Relaxed surfaces of PtRe2W6C7 (P-6m2)

Miller indices refer to the conventional cell with roughly a = 2.9 Å, c = 24.1 Å. A slab's termination, or an adsorbate's site, needn't be the most stable one. Unless it was free, the lattice is the bulk crystal's, which may come from another functional.

A (0001) slab (7 C, 1 Pt, 2 Re and 6 W atoms), relaxed in r2SCAN with the first 9 atoms held:
16
Lattice="2.8925 0 0 -1.4463 2.505 0 0 0 36.7217" pbc="T T F"
W 0 0 12.356
C 0 1.67 13.757
W 0 0 15.201
C 0 1.67 16.611
W 0 0 18.041
C 0 1.67 19.46
W 0 0 20.88
C 0 1.67 22.31
W 0 0 23.72
Pt 0 1.67 7.448
Re 0 0 9.564
C 0 1.67 10.881
C 0 1.67 25.168
W 0 0 26.567
C 0 1.67 28.06
Re 0 0 29.333
